Relaxed structures from a DFT study of an O vacancy near the interface of amorphous HfO2 on amorphous SiO2

They can include metastable forms and reference structures, such as a clean host or a free molecule. Learned potentials proposed many of the starting structures, and made any amorphous part.

A reaction's end (H2Hf40O149Si35), relaxed in r2SCAN:
226
Lattice="11 0 0 0 11 0 0 0 24.3671" pbc="T T T"
O 7.043 3.681 0.107
Hf 8.025 7.351 0.141
Si 7.983 2.349 0.177
Hf 3.313 10.785 0.186
O 1.201 3.263 0.571
O 0.78 8.762 0.564
O 7.007 1.241 0.917
Hf 4.314 7.627 0.87
O 9.309 2.773 1.056
Hf 10.585 4.614 1.13
O 6.233 8.019 1.202
O 1.652 0.281 1.251
O 9.016 8.704 1.393
Hf 10.825 10.435 1.417
O 8.718 5.828 1.486
Hf 7.25 10.077 1.467
O 3.992 0.901 1.841
O 3.436 9.287 1.853
O 8.986 0.131 2.001
Hf 2.236 2.104 2.066
O 0.659 5.849 2.264
O 4.155 3.383 2.514
O 3.458 6.714 2.458
Hf 5.651 1.955 2.687
O 0.146 1.347 2.889
O 5.83 10.792 2.92
O 7.375 3.01 2.969
O 0.197 9.125 3.001
Hf 9.23 1.873 3.106
O 9.819 4.109 3.21
Hf 7.908 4.966 3.215
Hf 1.633 7.624 3.204
O 7.525 9.122 3.296
O 1.499 3.429 3.412
Hf 9.326 8.275 3.396
Hf 3.73 10.451 3.482
O 5.992 5.5 3.636
Hf 4.022 5.098 3.668
O 2.542 0.997 3.904
Hf 0.392 4.97 4.318
O 8.357 6.659 4.333
O 8.168 0.593 4.37
O 10.923 7.088 4.382
O 2.758 8.751 4.447
O 5.352 1.69 4.618
O 2.198 5.967 4.569
Hf 6.674 10.091 4.846
Hf 1.128 1.954 4.999
O 10.011 2.31 5.161
O 4.684 10.17 5.209
O 3.886 3.879 5.309
O 9.277 9.09 5.296
O 7.665 4.416 5.448
O 6.158 8.16 5.453
O 4.488 6.279 5.567
O 0.295 0.142 5.695
Hf 6.554 6.21 5.718
O 1.281 3.865 5.82
O 10.195 5.288 6.019
Hf 9.208 0.319 6.074
Hf 4.128 8.359 6.12
Hf 9.844 7.295 6.194
Hf 4.462 2.199 6.334
O 2.438 1.633 6.608
Hf 9.11 3.603 6.58
Hf 2.757 5.142 6.578
O 7.302 10.635 6.697
O 8.08 6.796 7.065
O 0.467 8.018 7.123
O 8.392 1.818 7.15
O 2.782 9.707 7.349
Hf 0.827 10.06 7.253
O 3.138 7.019 7.417
O 4.898 0.554 7.531
O 5.936 2.883 7.575
O 9.8 10.295 7.767
O 3.441 3.679 7.927
O 5.091 8.725 7.888
O 0.011 3.044 8.004
O 1.271 5.487 8.049
O 5.86 5.771 8.044
Hf 6.781 0.971 8.225
Hf 1.838 2.241 8.495
O 8.815 4.24 8.489
O 0.883 0.468 8.69
Hf 1.69 7.4 8.788
Hf 7.822 6.04 8.948
Hf 4.038 10.323 8.939
Hf 5.136 4.003 9.221
Hf 10.834 4.616 9.251
O 9.807 6.48 9.31
Hf 4.933 7.361 9.342
O 3.332 1.256 9.493
O 8.454 1.124 9.644
O 0.454 8.938 9.565
O 6.111 10.434 9.591
O 3.21 8.463 9.661
Hf 10.092 10.807 9.736
O 6.965 7.593 9.822
O 3.824 5.768 9.896
O 5.986 2.198 10.03
O 6.888 4.633 10.184
O 1.408 3.518 10.275
O 1.108 6.279 10.521
Hf 7.99 2.916 10.574
O 9.085 9.258 10.656
O 9.865 3.676 10.905
Hf 10.471 7.694 10.929
O 4.011 3.624 10.993
Hf 7.078 9.356 11.005
O 10.859 0.88 11.158
O 5.148 8.312 11.299
O 3.895 10.561 11.253
Hf 4.2 1.652 11.375
Hf 2.613 5.052 11.427
Hf 0.304 2.591 11.911
O 9.085 6.662 11.99
O 7.396 10.918 12.135
Si 4.217 9.302 12.21
O 2.407 1.868 12.372
O 7.847 2.464 12.443
O 0.421 8.04 12.6
O 5.437 1.551 12.883
Si 7.007 1.195 13.033
O 1.061 4.343 12.962
O 3.499 5.929 12.96
O 7.332 8.242 13.004
O 3.019 8.706 13.111
Si 8.495 7.13 13.393
O 5.297 9.77 13.365
O 0.36 1.898 13.797
Si 1.893 1.429 13.886
Si 0.16 7.696 14.149
Si 6.199 8.683 14.143
O 2.055 10.866 14.101
O 7.775 5.959 14.236
O 9.67 4.193 14.259
Si 4.318 6.083 14.334
Si 0.27 4.605 14.403
O 5.372 7.333 14.389
O 9.553 7.903 14.36
Si 2.459 9.378 14.497
O 7.417 0.916 14.571
O 5.075 4.666 14.585
O 0.466 6.187 14.595
O 2.82 2.189 14.951
O 1.136 8.63 15.036
Si 8.448 4.806 15.159
O 7.039 9.376 15.334
O 3.619 9.389 15.635
O 3.424 6.345 15.687
O 0.734 3.935 15.8
O 7.236 3.888 15.759
Si 7.581 10.877 15.776
Si 5.619 4.013 15.969
O 4.954 2.584 16.328
O 9.109 10.949 16.325
Si 3.426 2.069 16.444
O 9.205 5.455 16.427
O 0.248 1.499 16.851
O 6.636 0.3 17.005
O 3.3 0.576 17.01
Si 0.858 3.005 17.113
Si 3.734 10.019 17.145
O 5.082 4.975 17.188
Si 4.11 6.285 17.16
O 2.456 2.949 17.41
Si 9.939 0.746 17.471
O 5.14 7.512 17.457
Si 8.892 5.829 17.957
O 7.555 6.696 18.012
O 2.66 9.19 18.037
Si 5.828 10.409 18.089
O 9.057 1.928 18.184
O 2.993 6.51 18.316
O 0.083 3.557 18.442
O 10.13 6.684 18.512
Si 6.35 7.574 18.546
O 6.746 9.132 18.542
O 10.34 10.701 18.646
O 8.646 4.48 18.81
Si 9.602 3.203 19.04
Si 2.623 7.934 19.055
O 5.737 0.319 19.43
O 1.171 7.8 19.683
H 3.832 3.356 19.762
Si 10.65 7.342 19.882
O 5.914 7.06 20.026
H 4.479 3.246 20.111
Si 9.779 10.281 20.112
O 3.67 8.326 20.241
O 9.797 8.672 20.25
O 8.263 10.797 20.299
Si 6.843 0.506 20.587
O 9.558 2.884 20.641
O 7.069 2.086 20.788
O 10.508 6.231 21.062
Si 4.757 7.48 21.093
O 10.721 10.966 21.237
Si 8.248 2.83 21.604
O 3.965 6.196 21.663
O 6.225 10.891 21.941
O 7.72 4.303 22.001
O 5.434 8.395 22.268
O 0.922 1.897 22.602
Si 10.656 6.586 22.643
O 1.015 7.527 22.628
Si 0.34 0.366 22.663
O 2.54 4.12 22.763
O 5.151 4.17 22.765
Si 3.839 5.119 22.88
O 1.651 10.312 22.924
O 8.473 2.024 23.014
Si 6.122 9.689 22.983
O 9.391 7.427 23.125
Si 6.647 4.606 23.188
Si 1.937 2.804 23.498
Si 1.554 8.72 23.541
O 6.738 6.14 23.593
O 10.768 5.328 23.672
O 3.158 8.667 23.816
O 7.505 9.342 23.756
O 10.4 0.081 23.915
O 3.089 1.796 24.04
O 3.858 5.957 24.253
O 5.259 10.236 24.264

A reaction's end (H2Hf40O149Si35), relaxed in r2SCAN:
226
Lattice="11 0 0 0 11 0 0 0 24.3671" pbc="T T T"
Si 7.97 2.366 0.147
O 7.024 3.692 0.06
Hf 7.966 7.368 0.143
Hf 3.27 10.777 0.185
O 0.722 8.749 0.519
O 1.161 3.284 0.57
O 6.991 1.257 0.89
Hf 4.269 7.613 0.859
O 9.282 2.793 1.047
Hf 10.559 4.625 1.143
O 1.587 0.278 1.24
O 6.176 8.062 1.179
O 8.979 8.738 1.375
Hf 7.234 10.108 1.444
Hf 10.776 10.402 1.358
O 8.674 5.862 1.509
O 3.954 0.9 1.843
O 3.419 9.3 1.839
O 8.972 0.155 1.979
Hf 2.188 2.094 2.06
O 0.639 5.86 2.275
O 4.152 3.396 2.513
O 3.428 6.711 2.455
Hf 5.63 1.968 2.674
O 0.143 1.403 2.907
O 5.82 10.807 2.901
O 7.357 3.016 2.965
O 0.173 9.117 2.971
Hf 9.224 1.889 3.101
O 9.805 4.12 3.214
Hf 7.888 4.974 3.228
Hf 1.616 7.629 3.222
O 7.511 9.137 3.282
O 1.511 3.449 3.42
Hf 9.303 8.276 3.389
Hf 3.72 10.458 3.48
O 5.977 5.511 3.641
Hf 4.009 5.097 3.67
O 2.525 0.994 3.907
Hf 0.388 4.975 4.327
O 8.344 6.667 4.346
O 8.176 0.601 4.369
O 10.913 7.096 4.391
O 2.753 8.762 4.449
O 5.343 1.693 4.61
O 2.191 5.977 4.584
Hf 6.674 10.107 4.84
Hf 1.126 1.97 5.007
O 10.008 2.33 5.177
O 4.684 10.181 5.206
O 3.892 3.886 5.317
O 9.27 9.095 5.288
O 7.656 4.423 5.462
O 6.162 8.177 5.462
O 4.488 6.294 5.575
O 0.296 0.154 5.699
Hf 6.553 6.224 5.734
O 1.284 3.875 5.829
O 10.192 5.297 6.031
Hf 9.21 0.33 6.08
Hf 4.137 8.374 6.133
Hf 9.847 7.31 6.202
Hf 4.468 2.201 6.337
O 2.446 1.64 6.617
Hf 9.105 3.616 6.589
Hf 2.767 5.149 6.585
O 7.302 10.649 6.694
O 8.084 6.807 7.076
O 0.479 8.033 7.118
O 8.4 1.827 7.165
Hf 0.838 10.074 7.255
O 3.153 7.028 7.425
O 2.793 9.711 7.371
O 4.898 0.561 7.55
O 5.946 2.884 7.579
O 9.813 10.309 7.774
O 3.456 3.68 7.938
O 5.102 8.729 7.903
O 0.043 3.048 8.032
O 1.29 5.499 8.049
O 5.881 5.781 8.055
Hf 6.785 0.979 8.236
Hf 1.866 2.244 8.518
O 8.834 4.239 8.515
O 0.903 0.473 8.699
Hf 1.708 7.413 8.785
Hf 7.845 6.051 8.961
Hf 4.046 10.33 8.968
Hf 5.156 4.008 9.232
Hf 10.867 4.626 9.264
O 9.842 6.497 9.279
Hf 4.95 7.374 9.368
O 3.347 1.247 9.544
O 0.476 8.952 9.563
O 6.115 10.442 9.605
O 8.476 1.127 9.651
O 3.228 8.471 9.683
Hf 10.119 10.825 9.746
O 6.978 7.601 9.835
O 3.854 5.768 9.9
O 6.017 2.206 10.038
O 6.907 4.645 10.192
O 1.446 3.526 10.295
O 1.136 6.283 10.517
Hf 8.033 2.936 10.556
O 9.112 9.27 10.659
O 9.909 3.689 10.922
Hf 10.495 7.7 10.912
O 4.041 3.626 11.011
Hf 7.101 9.361 11.006
O 10.896 0.896 11.173
O 5.171 8.338 11.345
O 3.93 10.571 11.344
Hf 4.244 1.655 11.421
Hf 2.658 5.067 11.446
Hf 0.349 2.605 11.934
O 9.086 6.637 11.912
O 7.413 10.907 12.155
Si 4.263 9.313 12.302
O 2.464 1.885 12.436
O 7.905 2.465 12.422
O 0.439 8.001 12.595
O 5.503 1.571 12.921
O 3.615 5.958 12.932
Si 7.074 1.208 13.041
O 1.121 4.357 12.981
O 7.354 8.212 12.978
O 3.074 8.693 13.208
Si 8.495 7.065 13.326
O 5.339 9.77 13.471
O 0.407 1.943 13.835
Si 1.921 1.415 13.933
O 7.786 5.861 14.13
Si 0.15 7.658 14.14
O 1.998 10.835 14.07
Si 6.308 8.697 14.184
O 9.725 4.155 14.296
Si 4.4 6.096 14.331
O 9.538 7.824 14.316
Si 0.323 4.585 14.43
O 5.474 7.344 14.475
Si 2.409 9.371 14.545
O 7.568 0.944 14.559
O 5.101 4.645 14.594
O 0.491 6.17 14.615
O 1.071 8.626 15.038
O 2.874 2.055 15.052
Si 8.462 4.776 15.134
O 7.264 9.422 15.285
O 3.44 6.345 15.636
Si 7.983 10.877 15.678
O 0.821 3.947 15.829
O 7.253 3.87 15.763
O 3.45 9.429 15.789
Si 5.633 3.975 15.98
O 9.576 10.982 16.03
O 5.026 2.511 16.363
O 9.167 5.51 16.386
Si 3.486 2.017 16.547
H 5.356 10.483 16.719
O 0.51 1.508 16.921
O 7.437 0.303 17.132
Si 4.085 6.263 17.126
Si 0.996 3.058 17.165
O 5.045 4.94 17.175
O 3.287 0.576 17.255
Si 3.372 9.962 17.331
Si 10.155 0.725 17.379
O 2.596 3.036 17.449
O 5.098 7.499 17.415
Si 8.822 5.791 17.929
Si 6.245 10.524 17.875
O 7.439 6.573 18.026
O 2.178 9.101 18.04
O 9.269 1.909 18.093
O 2.94 6.482 18.25
H 4.383 9.661 18.337
O 6.809 9.095 18.408
O 0.184 3.61 18.471
O 10.005 6.687 18.527
Si 6.301 7.574 18.498
O 10.398 10.63 18.556
O 8.669 4.399 18.727
Si 9.692 3.185 18.999
Si 2.46 7.842 19.041
O 5.89 0.375 19.206
O 1.111 7.505 19.789
Si 10.543 7.274 19.916
O 5.843 7.151 19.996
Si 9.83 10.285 20.039
O 3.537 8.307 20.18
O 8.323 10.824 20.207
O 9.823 8.685 20.251
Si 6.89 0.51 20.472
O 9.576 2.871 20.602
O 7.085 2.079 20.753
Si 4.658 7.515 21.047
O 10.313 6.2 21.112
O 10.764 10.994 21.162
Si 8.261 2.833 21.564
O 3.91 6.205 21.628
O 6.22 10.821 21.763
O 7.716 4.304 21.953
O 5.327 8.415 22.239
Si 0.33 0.365 22.621
O 0.907 1.898 22.598
O 0.962 7.507 22.6
O 5.139 4.19 22.7
Si 10.581 6.597 22.665
O 2.522 4.117 22.754
Si 3.819 5.124 22.845
Si 6.068 9.71 22.903
O 1.633 10.302 22.899
O 8.477 2.042 22.988
Si 6.637 4.613 23.133
O 9.365 7.488 23.173
Si 1.906 2.815 23.503
O 6.732 6.146 23.55
Si 1.513 8.704 23.506
O 10.703 5.342 23.691
O 7.428 9.358 23.725
O 3.108 8.645 23.82
O 10.367 0.059 23.853
O 3.043 1.81 24.078
O 5.194 10.336 24.134
O 3.854 5.946 24.228

A reaction's end (H2Hf40O149Si35), relaxed in r2SCAN:
226
Lattice="11 0 0 0 11 0 0 0 24.3671" pbc="T T T"
O 7.039 3.679 0.123
Hf 8.02 7.352 0.147
Si 7.984 2.349 0.184
Hf 3.31 10.785 0.185
O 1.198 3.265 0.573
O 0.777 8.762 0.567
O 7.008 1.238 0.921
Hf 4.312 7.628 0.868
O 9.31 2.772 1.06
Hf 10.584 4.616 1.133
O 6.229 8.028 1.206
O 1.652 0.281 1.255
O 9.012 8.703 1.396
Hf 10.825 10.435 1.422
O 8.717 5.829 1.488
Hf 7.25 10.077 1.47
O 3.993 0.901 1.839
O 3.436 9.287 1.852
O 8.987 0.13 2.007
Hf 2.237 2.106 2.066
O 0.659 5.85 2.266
O 4.156 3.383 2.511
O 3.458 6.716 2.458
Hf 5.652 1.955 2.684
O 0.148 1.347 2.895
O 5.83 10.791 2.92
O 7.376 3.007 2.973
O 0.196 9.123 3.004
Hf 9.231 1.873 3.11
O 9.82 4.11 3.212
Hf 7.909 4.965 3.216
Hf 1.633 7.623 3.206
O 7.526 9.123 3.301
O 1.501 3.43 3.412
Hf 9.325 8.274 3.4
Hf 3.732 10.451 3.48
O 5.992 5.498 3.635
Hf 4.023 5.098 3.665
O 2.546 0.999 3.904
Hf 0.393 4.969 4.322
O 8.357 6.657 4.334
O 8.17 0.592 4.374
O 10.923 7.085 4.386
O 2.76 8.751 4.447
O 5.355 1.687 4.615
O 2.199 5.967 4.57
Hf 6.675 10.093 4.849
Hf 1.13 1.955 4.998
O 10.012 2.313 5.165
O 4.684 10.171 5.209
O 3.89 3.878 5.306
O 9.281 9.087 5.301
O 7.665 4.415 5.449
O 6.158 8.161 5.456
O 4.487 6.281 5.563
O 0.296 0.143 5.692
Hf 6.554 6.209 5.717
O 1.286 3.864 5.82
O 10.197 5.286 6.025
Hf 9.21 0.317 6.078
Hf 4.13 8.361 6.12
Hf 9.848 7.294 6.198
Hf 4.464 2.196 6.33
O 2.44 1.631 6.607
Hf 9.108 3.602 6.581
Hf 2.766 5.141 6.577
O 7.306 10.63 6.7
O 8.081 6.793 7.063
O 0.477 8.018 7.121
O 8.392 1.817 7.15
Hf 0.833 10.061 7.247
O 2.787 9.706 7.342
O 3.158 7.014 7.431
O 4.9 0.554 7.531
O 5.939 2.883 7.564
O 9.809 10.294 7.768
O 3.445 3.676 7.924
O 5.095 8.736 7.887
O 0.018 3.041 8.007
O 1.279 5.487 8.043
O 5.864 5.768 8.035
Hf 6.78 0.972 8.227
Hf 1.844 2.237 8.496
O 8.815 4.229 8.5
O 0.895 0.46 8.69
Hf 1.691 7.397 8.787
Hf 7.824 6.042 8.946
Hf 4.037 10.322 8.939
Hf 5.143 3.999 9.216
Hf 10.845 4.616 9.249
O 9.814 6.479 9.292
Hf 4.926 7.355 9.326
O 3.346 1.261 9.495
O 8.466 1.122 9.636
O 0.455 8.933 9.568
O 6.105 10.442 9.608
O 3.205 8.465 9.656
Hf 10.097 10.797 9.739
O 6.96 7.593 9.813
O 3.822 5.763 9.897
O 6.007 2.204 10.01
O 6.89 4.641 10.183
O 1.422 3.515 10.277
Hf 8.015 2.927 10.541
O 1.108 6.272 10.518
O 9.077 9.241 10.639
O 9.887 3.684 10.899
Hf 10.467 7.686 10.921
O 4.026 3.62 10.993
Hf 7.07 9.346 11.011
O 10.881 0.877 11.15
O 5.129 8.291 11.279
O 3.878 10.555 11.254
Hf 4.212 1.648 11.374
Hf 2.622 5.045 11.428
Hf 0.311 2.588 11.914
O 9.088 6.634 11.976
O 7.471 10.892 12.141
Si 4.202 9.283 12.193
O 2.434 1.886 12.4
O 7.926 2.451 12.412
O 0.412 8.041 12.592
O 5.518 1.555 12.815
Si 7.082 1.19 13.003
O 1.054 4.343 12.968
O 3.501 5.926 12.966
O 7.328 8.208 12.985
O 3.018 8.708 13.128
O 5.321 9.743 13.313
Si 8.491 7.1 13.377
O 0.364 1.895 13.799
Si 1.902 1.448 13.908
Si 0.147 7.697 14.14
Si 6.21 8.672 14.127
O 2.083 10.884 14.114
O 7.761 5.938 14.224
O 9.663 4.192 14.274
Si 4.31 6.088 14.345
O 9.537 7.885 14.346
Si 0.263 4.609 14.408
O 5.37 7.336 14.403
Si 2.443 9.384 14.508
O 7.473 0.933 14.554
O 5.058 4.669 14.614
O 0.466 6.193 14.592
H 4.735 0.223 14.891
O 2.794 2.218 14.996
O 1.105 8.65 15.026
H 5.1 0.815 15.127
Si 8.435 4.802 15.168
O 7.048 9.392 15.304
O 3.413 6.363 15.695
O 3.578 9.384 15.669
O 7.219 3.894 15.782
O 0.724 3.951 15.811
Si 7.608 10.884 15.758
Si 5.605 4.037 16.007
O 9.132 10.945 16.32
O 4.923 2.625 16.403
O 9.186 5.471 16.43
Si 3.394 2.092 16.493
O 0.242 1.52 16.866
O 6.676 0.309 16.999
O 3.25 0.6 17.067
Si 0.838 3.03 17.131
O 5.082 5.021 17.212
Si 4.097 6.32 17.17
Si 3.716 10.049 17.166
Si 9.937 0.754 17.476
O 2.43 2.984 17.451
O 5.123 7.552 17.462
Si 8.867 5.84 17.961
O 7.537 6.717 18.009
O 2.661 9.221 18.08
Si 5.835 10.437 18.073
O 9.041 1.932 18.183
O 2.982 6.538 18.327
O 0.046 3.585 18.446
O 10.109 6.687 18.52
Si 6.337 7.601 18.547
O 6.739 9.156 18.543
O 10.336 10.711 18.654
O 8.608 4.487 18.806
Si 9.57 3.214 19.039
Si 2.609 7.954 19.08
O 5.737 0.351 19.412
O 1.149 7.815 19.688
Si 10.631 7.35 19.886
O 5.901 7.084 20.025
Si 9.768 10.289 20.115
O 3.645 8.329 20.279
O 9.774 8.679 20.252
O 8.256 10.816 20.299
Si 6.831 0.516 20.584
O 9.534 2.893 20.639
O 7.048 2.093 20.809
O 10.496 6.237 21.066
Si 4.748 7.48 21.106
O 10.711 10.966 21.244
Si 8.233 2.836 21.614
O 3.973 6.18 21.661
O 6.206 10.872 21.922
O 7.71 4.309 22.018
O 5.429 8.38 22.29
O 0.914 1.897 22.605
Si 10.65 6.587 22.647
O 1.008 7.529 22.63
Si 0.333 0.366 22.669
O 2.534 4.117 22.76
O 5.143 4.161 22.785
Si 3.833 5.114 22.886
O 1.644 10.313 22.927
O 8.47 2.027 23.019
Si 6.118 9.686 22.983
O 9.383 7.426 23.13
Si 6.637 4.604 23.206
Si 1.93 2.804 23.499
Si 1.549 8.721 23.543
O 6.723 6.137 23.615
O 10.765 5.329 23.674
O 3.153 8.669 23.816
O 7.502 9.347 23.757
O 10.395 0.082 23.922
O 3.082 1.797 24.042
O 3.841 5.959 24.253
O 5.256 10.243 24.261

A reaction's end (H2Hf40O149Si35), relaxed in r2SCAN:
226
Lattice="11 0 0 0 11 0 0 0 24.3671" pbc="T T T"
O 7.074 3.725 0.082
Hf 8.078 7.392 0.135
Si 8.033 2.409 0.202
Hf 3.354 10.765 0.246
O 1.212 3.274 0.568
O 0.855 8.721 0.61
O 7.056 1.287 0.914
Hf 4.373 7.594 0.922
O 9.338 2.834 1.108
Hf 10.619 4.646 1.146
O 6.283 8.047 1.222
O 1.666 0.268 1.3
O 9.07 8.735 1.402
Hf 10.843 10.406 1.395
O 8.745 5.852 1.471
Hf 7.284 10.114 1.478
O 4.009 0.915 1.881
O 3.513 9.306 1.873
O 9.037 0.167 1.983
Hf 2.25 2.122 2.075
O 0.665 5.898 2.288
O 4.172 3.395 2.516
O 3.452 6.737 2.491
Hf 5.67 1.979 2.704
O 0.185 1.426 2.925
O 5.864 10.827 2.929
O 7.393 3.034 2.97
O 0.206 9.156 3.026
Hf 9.259 1.906 3.116
O 9.826 4.158 3.234
Hf 7.909 4.994 3.187
Hf 1.63 7.649 3.223
O 7.559 9.16 3.297
O 1.539 3.497 3.403
Hf 9.344 8.297 3.427
Hf 3.74 10.484 3.503
O 5.979 5.521 3.602
Hf 4.009 5.1 3.666
O 2.564 1.04 3.929
Hf 0.393 5.009 4.341
O 8.343 6.678 4.32
O 8.192 0.61 4.366
O 10.92 7.119 4.424
O 2.76 8.793 4.454
O 5.374 1.726 4.635
O 2.198 6.009 4.596
Hf 6.69 10.117 4.848
Hf 1.127 1.998 4.989
O 10.002 2.345 5.169
O 4.701 10.206 5.216
O 3.889 3.905 5.315
O 9.268 9.096 5.33
O 7.632 4.435 5.419
O 6.153 8.192 5.425
O 4.49 6.308 5.568
O 0.287 0.182 5.68
Hf 6.553 6.241 5.676
O 1.285 3.893 5.818
O 10.175 5.31 6.034
Hf 9.206 0.359 6.087
Hf 4.128 8.394 6.117
Hf 4.46 2.227 6.343
Hf 9.829 7.311 6.252
O 2.432 1.656 6.612
Hf 9.063 3.635 6.558
Hf 2.773 5.178 6.58
O 7.303 10.665 6.701
O 8.03 6.801 7.058
O 0.476 8.073 7.129
O 8.382 1.847 7.161
Hf 0.841 10.112 7.228
O 2.787 9.746 7.31
O 4.89 0.584 7.523
O 3.183 7.037 7.466
O 5.924 2.906 7.603
O 9.813 10.335 7.773
O 3.429 3.709 7.934
O 5.085 8.782 7.87
O 0.004 3.052 7.987
O 1.254 5.528 7.982
O 5.826 5.768 8.083
Hf 6.77 0.996 8.227
Hf 1.832 2.266 8.489
O 8.797 4.28 8.454
O 0.907 0.471 8.707
Hf 1.66 7.426 8.782
Hf 4.021 10.365 8.931
Hf 7.778 6.044 8.966
O 9.806 6.544 9.148
Hf 10.818 4.651 9.181
Hf 5.104 4.019 9.254
Hf 4.878 7.38 9.286
O 3.337 1.31 9.492
O 3.161 8.52 9.628
O 0.41 8.951 9.612
O 6.088 10.471 9.579
O 8.418 1.12 9.662
Hf 10.098 10.804 9.746
O 6.91 7.634 9.76
O 3.783 5.805 9.931
O 5.953 2.216 10.066
O 1.38 3.565 10.247
O 6.873 4.626 10.199
O 1.047 6.259 10.438
Hf 7.946 2.891 10.616
O 9.044 9.281 10.669
Hf 10.362 7.652 10.841
O 9.806 3.742 10.861
O 3.969 3.662 11.036
Hf 7.023 9.357 10.97
O 10.801 0.952 11.142
O 5.08 8.328 11.232
O 3.889 10.6 11.233
Hf 4.157 1.68 11.402
Hf 2.575 5.103 11.453
O 8.845 6.576 11.713
Hf 0.251 2.687 11.838
Si 4.11 9.28 12.142
O 7.282 10.836 12.225
O 2.334 1.883 12.342
O 7.829 2.383 12.473
O 0.299 7.635 12.545
O 2.77 8.698 12.824
O 5.39 1.552 12.916
O 1.017 4.389 12.941
O 7.166 8.104 12.893
O 3.422 5.94 13.045
Si 6.946 1.152 13.091
Si 8.279 6.913 13.171
O 5.118 9.651 13.393
O 1.391 10.747 13.559
Si 1.69 1.303 13.753
O 0.276 2.068 13.766
O 7.63 5.681 13.982
Si 10.947 7.422 14.096
Si 6.125 8.608 14.094
Si 1.969 9.359 14.096
O 9.339 7.596 14.19
O 9.639 4.094 14.322
Si 0.249 4.451 14.431
Si 4.274 6.027 14.408
O 5.342 7.261 14.461
O 7.327 0.884 14.642
O 4.998 4.581 14.578
O 0.381 6.032 14.75
O 0.782 8.568 14.839
O 2.721 1.609 14.93
Si 8.349 4.724 15.093
O 7.062 9.301 15.206
O 3.034 9.607 15.239
O 7.19 3.746 15.692
O 0.804 3.776 15.794
O 3.486 6.277 15.828
Si 7.48 10.778 15.793
Si 5.573 3.836 15.901
O 4.917 2.381 16.113
O 8.961 5.55 16.347
Si 3.459 1.735 16.36
O 8.983 10.867 16.41
H 4.934 9.199 16.531
Si 3.595 9.716 16.727
O 0.2 1.338 16.787
O 6.449 0.056 16.997
O 3.56 0.303 17.07
Si 0.915 2.794 17.069
O 5.089 4.708 17.2
O 2.507 2.632 17.319
Si 4.226 6.085 17.271
Si 9.92 0.618 17.498
O 5.326 7.235 17.608
O 2.717 8.844 17.775
Si 8.965 5.757 17.942
O 9.129 1.792 18.317
O 0.22 3.369 18.426
O 3.124 6.291 18.445
O 10.29 6.527 18.449
O 7.734 6.651 18.371
Si 5.96 10.366 18.369
H 4.59 9.951 18.574
O 10.391 10.561 18.632
O 8.79 4.345 18.695
Si 6.452 7.481 18.742
O 6.851 9.049 18.708
Si 2.704 7.78 18.996
Si 9.742 3.108 19.059
O 6.132 0.494 19.483
O 1.253 7.716 19.638
Si 10.741 7.235 19.83
Si 9.934 10.177 20.142
O 5.951 7.007 20.209
O 3.707 8.306 20.173
O 9.886 8.564 20.218
O 8.486 10.778 20.512
Si 7.114 0.592 20.727
O 9.759 2.959 20.688
O 7.308 2.171 20.887
O 10.592 6.174 21.058
Si 4.742 7.529 21.154
O 10.98 10.839 21.194
Si 8.469 2.943 21.678
O 3.91 6.302 21.791
O 6.358 0.001 22.019
O 7.899 4.408 22.05
O 5.413 8.536 22.255
O 1.017 1.859 22.603
Si 10.7 6.587 22.63
O 1.048 7.547 22.628
Si 0.471 0.315 22.652
O 5.253 4.248 22.657
O 2.629 4.104 22.797
Si 3.909 5.129 22.922
Si 6.166 9.764 23.005
O 1.783 10.286 22.998
O 8.659 2.123 23.081
O 9.428 7.429 23.097
Si 6.73 4.673 23.159
Si 1.988 2.8 23.523
O 6.769 6.205 23.586
Si 1.632 8.679 23.585
O 10.816 5.351 23.686
O 7.539 9.367 23.774
O 10.478 0.011 23.86
O 3.23 8.593 23.87
O 3.117 1.803 24.125
O 3.974 5.876 24.348
O 5.308 10.306 24.289
